Relaxed structures from a DFT study of interstitial N at the Σ7 (321)[-111] symmetric tilt grain boundary in CsCl-type NiAl

They can include metastable forms and reference structures, such as a clean host or a free molecule. Learned potentials proposed many of the starting structures, and made any amorphous part.

A bicrystal and its third vector (Al102NNi102), relaxed in r2SCAN:
205
Lattice="8.267 -6.1864 -0.0042 6.6136 6.1864 -0.0004 -0.0083 0.007 26.5465" pbc="T T T"
Ni 4.895 -1.067 0.62
Ni 9.854 -1.062 0.619
Al 2.417 -1.03 0.622
Al 7.382 -1.026 0.628
Al 12.34 -1.02 0.62
Ni 6.547 5.114 0.621
Al 4.1 1.232 1.049
Al 7.403 -4.945 1.1
Al 9.054 1.241 1.09
Ni 1.616 1.283 1.182
Ni 6.571 1.28 1.206
Ni 11.533 1.286 1.197
Ni 6.44 -2.783 2.081
Ni 11.399 -2.792 2.052
Al 4.004 -2.745 2.142
Al 8.962 -2.748 2.145
Al 5.654 3.438 2.132
Ni 8.092 3.403 2.074
Al 0.771 -0.501 2.8
Ni 3.269 -0.466 2.764
Al 5.733 -0.509 2.8
Ni 8.227 -0.48 2.785
Al 10.69 -0.509 2.794
Ni 13.183 -0.477 2.779
Ni 8.153 -4.513 3.542
Ni 4.841 1.668 3.51
Ni 9.798 1.673 3.524
Al 2.373 1.671 3.552
Al 7.332 1.669 3.558
Al 12.297 1.668 3.56
Al 7.35 -2.291 4.337
Al 12.304 -2.298 4.311
Al 8.997 3.905 4.316
Ni 4.883 -2.3 4.369
Ni 9.843 -2.3 4.365
Ni 6.524 3.893 4.363
Ni 1.577 -0.072 5.081
Al 4.052 -0.083 5.079
Ni 6.539 -0.085 5.076
Al 9.012 -0.087 5.095
Ni 11.491 -0.089 5.062
Al 13.977 -0.086 5.095
Ni 8.189 2.126 5.845
Al 10.659 2.109 5.848
Ni 6.529 -4.07 5.867
Al 9.004 -4.063 5.88
Ni 3.215 2.119 5.856
Al 5.701 2.107 5.856
Ni 3.249 -1.865 6.605
Al 5.718 -1.858 6.641
Al 10.68 -1.862 6.634
Ni 4.904 4.291 6.617
Al 7.374 4.332 6.628
Ni 8.204 -1.845 6.656
Al 12.304 0.336 7.346
Al 7.331 0.361 7.345
Ni 8.153 -5.843 7.411
Ni 4.827 0.339 7.368
Ni 9.836 0.34 7.391
Al 2.372 0.365 7.364
Al 7.343 -3.637 8.142
Al 9.024 2.576 8.142
Al 4.048 2.543 8.153
Ni 11.465 2.546 8.171
Ni 6.549 2.593 8.214
Ni 9.833 -3.57 8.251
Al 4.089 -1.401 8.944
Ni 6.574 -1.43 8.93
Ni 11.598 -1.446 8.869
Ni 8.264 4.762 8.885
Al 9.028 -1.388 9
Al 5.745 4.776 8.955
Ni 3.126 0.766 9.644
Al 5.615 0.764 9.605
Ni 13.046 0.757 9.626
Ni 7.974 0.953 9.572
Al 8.971 -5.502 9.662
Al 10.607 0.688 9.689
Ni 8.197 -3.281 10.386
Al 5.775 -3.131 10.434
Ni 4.904 3.036 10.438
Al 10.712 -3.04 10.539
Ni 9.925 3.074 10.451
Al 7.385 3.184 10.534
N 9.109 -0.298 10.61
Ni 5.057 -0.986 11.337
Al 2.477 -1 11.394
Al 12.458 -1.011 11.437
Al 7.515 -1.034 11.476
Ni 6.522 1.238 11.738
Al 7.387 -5.002 11.781
Al 4.078 1.197 11.783
Ni 1.61 1.254 11.765
Al 9.059 1.263 11.762
Ni 11.557 1.316 11.774
Ni 6.744 5.246 12.025
Ni 10.186 -0.89 12.237
Al 9.076 -2.95 12.798
Ni 6.641 -2.929 12.788
Al 4.151 -2.825 12.772
Al 5.767 3.238 12.807
Ni 8.326 3.258 12.844
Ni 11.604 -2.956 12.865
Ni 8.328 -5.118 13.924
Al 2.528 1.038 13.927
Al 7.495 1.036 13.88
Al 12.441 1.026 13.908
Ni 5.007 1.11 13.937
Ni 9.975 1.142 13.915
Ni 8.279 -1.288 14.434
Al 5.808 -1.206 14.365
Al 7.484 4.953 14.417
Ni 13.283 -1.274 14.491
Al 10.79 -1.235 14.501
Ni 3.344 -1.26 14.551
Ni 6.772 -3.384 15.339
Al 9.205 -3.429 15.435
Ni 3.458 2.792 15.41
Al 5.9 2.769 15.445
Ni 8.413 2.788 15.384
Al 10.861 2.783 15.42
Ni 1.681 0.496 16.094
Al 4.176 0.522 16.108
Ni 6.646 0.503 16.055
Al 9.135 0.514 16.077
Ni 11.613 0.522 16.089
Al 14.097 0.527 16.098
Ni 5.064 -1.651 16.828
Ni 10.013 -1.663 16.847
Al 7.526 -1.65 16.834
Ni 6.724 4.533 16.836
Al 2.569 -1.658 16.874
Al 12.493 -1.643 16.859
Al 5.868 -3.867 17.613
Al 2.554 2.306 17.638
Al 7.518 2.305 17.626
Ni 8.328 -3.867 17.666
Ni 5.02 2.319 17.674
Ni 9.987 2.308 17.66
Al 0.887 0.104 18.402
Ni 3.365 0.102 18.383
Al 5.853 0.104 18.384
Ni 8.33 0.096 18.36
Al 10.81 0.101 18.396
Ni 13.288 0.114 18.372
Ni 6.683 -2.104 19.149
Al 4.206 -2.093 19.16
Al 9.163 -2.094 19.172
Ni 11.641 -2.109 19.165
Al 5.858 4.099 19.165
Ni 8.333 4.081 19.167
Al 7.49 -4.312 19.939
Ni 9.963 -4.302 19.921
Al 4.182 1.867 19.95
Ni 6.65 1.89 19.911
Al 9.142 1.866 19.932
Ni 11.612 1.894 19.908
Al 7.535 -0.336 20.646
Al 12.494 -0.331 20.645
Al 2.576 -0.336 20.658
Ni 5.072 -0.327 20.695
Ni 10.029 -0.326 20.703
Ni 6.72 5.869 20.707
Al 5.857 -2.541 21.447
Ni 8.338 -2.584 21.499
Al 10.816 -2.543 21.451
Ni 5.029 3.61 21.488
Al 7.506 3.646 21.454
Ni 9.988 3.602 21.489
Ni 6.601 -4.741 22.213
Ni 3.296 1.439 22.245
Ni 8.252 1.446 22.203
Al 9.121 -4.776 22.276
Al 5.809 1.411 22.277
Al 10.774 1.415 22.268
Ni 1.826 -0.767 22.906
Ni 6.783 -0.761 22.904
Ni 11.743 -0.754 22.898
Al 4.249 -0.725 22.926
Al 9.203 -0.707 22.938
Al 5.897 5.474 22.939
Ni 4.987 -3.013 23.717
Ni 9.939 -3.005 23.713
Ni 6.632 3.166 23.721
Al 7.467 -3.114 23.794
Al 4.154 3.106 23.77
Al 9.123 3.075 23.787
Al 2.414 1.039 24.736
Al 7.411 1.032 24.706
Al 12.353 1.036 24.721
Ni 3.344 -1.223 25.026
Al 5.829 -1.183 25.03
Ni 8.299 -1.234 25.031
Al 10.785 -1.181 25.024
Ni 13.26 -1.234 25.03
Ni 4.836 0.991 25.012
Al 7.478 4.997 25.026
Ni 8.131 -5.223 25.207
Ni 9.794 0.971 25.195
Ni 6.583 -3.197 26.102
Al 9.115 -3.223 26.065
Al 5.802 2.94 26.058
Ni 3.286 2.989 26.078
Ni 8.232 2.985 26.095
Al 10.766 2.965 26.065

A bicrystal and its third vector (Al34NNi34), relaxed in r2SCAN:
69
Lattice="4.9602 0 -0.0013 1.6534 6.1864 0.0019 -0.0068 0.0101 26.6384" pbc="T T T"
Ni 1.59 5.117 0.611
Al 4.075 5.156 0.616
Al 4.098 1.233 1.07
Ni 1.613 1.274 1.187
Ni 3.131 3.393 2.057
Al 5.654 3.438 2.13
Al 2.423 5.676 2.792
Ni 4.919 5.713 2.77
Al 2.369 1.669 3.545
Ni 4.84 1.671 3.514
Al 4.034 3.898 4.313
Ni 1.561 3.892 4.361
Ni 3.225 6.113 5.07
Al 5.706 6.099 5.086
Ni 3.223 2.111 5.827
Al 0.74 2.116 5.862
Al 2.403 4.314 6.613
Ni 4.896 4.314 6.637
Al 2.39 0.36 7.347
Ni 4.884 0.327 7.387
Al 4.039 2.548 8.115
Ni 1.544 2.578 8.26
Ni 3.28 4.741 8.828
Al 5.694 4.804 8.984
Ni 3.001 0.968 9.615
Al 0.633 0.649 9.719
Ni 4.848 2.946 10.389
Al 2.413 3.237 10.557
N 5.796 5.856 10.656
Al 4.163 5.177 11.394
Al 4.081 1.24 11.825
Ni 1.617 1.368 11.788
Ni 1.968 5.348 12.307
Ni 3.371 3.281 12.883
Al 5.786 3.308 12.861
Al 2.509 1.015 13.938
Ni 4.996 1.141 13.985
Ni 5.023 4.918 14.582
Al 2.544 4.954 14.577
Al 0.938 2.765 15.514
Ni 3.455 2.778 15.455
Ni 1.712 0.523 16.158
Al 4.191 0.52 16.167
Ni 1.765 4.523 16.92
Al 4.233 4.533 16.93
Al 2.567 2.307 17.709
Ni 5.029 2.307 17.75
Al 0.902 0.1 18.472
Ni 3.38 0.1 18.45
Ni 3.378 4.079 19.232
Al 5.863 4.091 19.247
Ni 1.697 1.887 20.001
Al 4.188 1.866 20.021
Al 4.236 5.846 20.73
Ni 1.769 5.86 20.784
Al 2.559 3.642 21.533
Ni 5.04 3.6 21.576
Ni 3.303 1.439 22.298
Al 0.861 1.406 22.359
Ni 3.489 5.42 22.985
Al 5.909 5.468 23.017
Ni 1.686 3.167 23.803
Al 4.171 3.077 23.866
Al 2.446 1.03 24.804
Al 2.529 4.998 25.11
Ni 5.003 4.95 25.113
Ni 4.844 0.972 25.237
Al 0.859 2.957 26.151
Ni 3.29 2.983 26.169
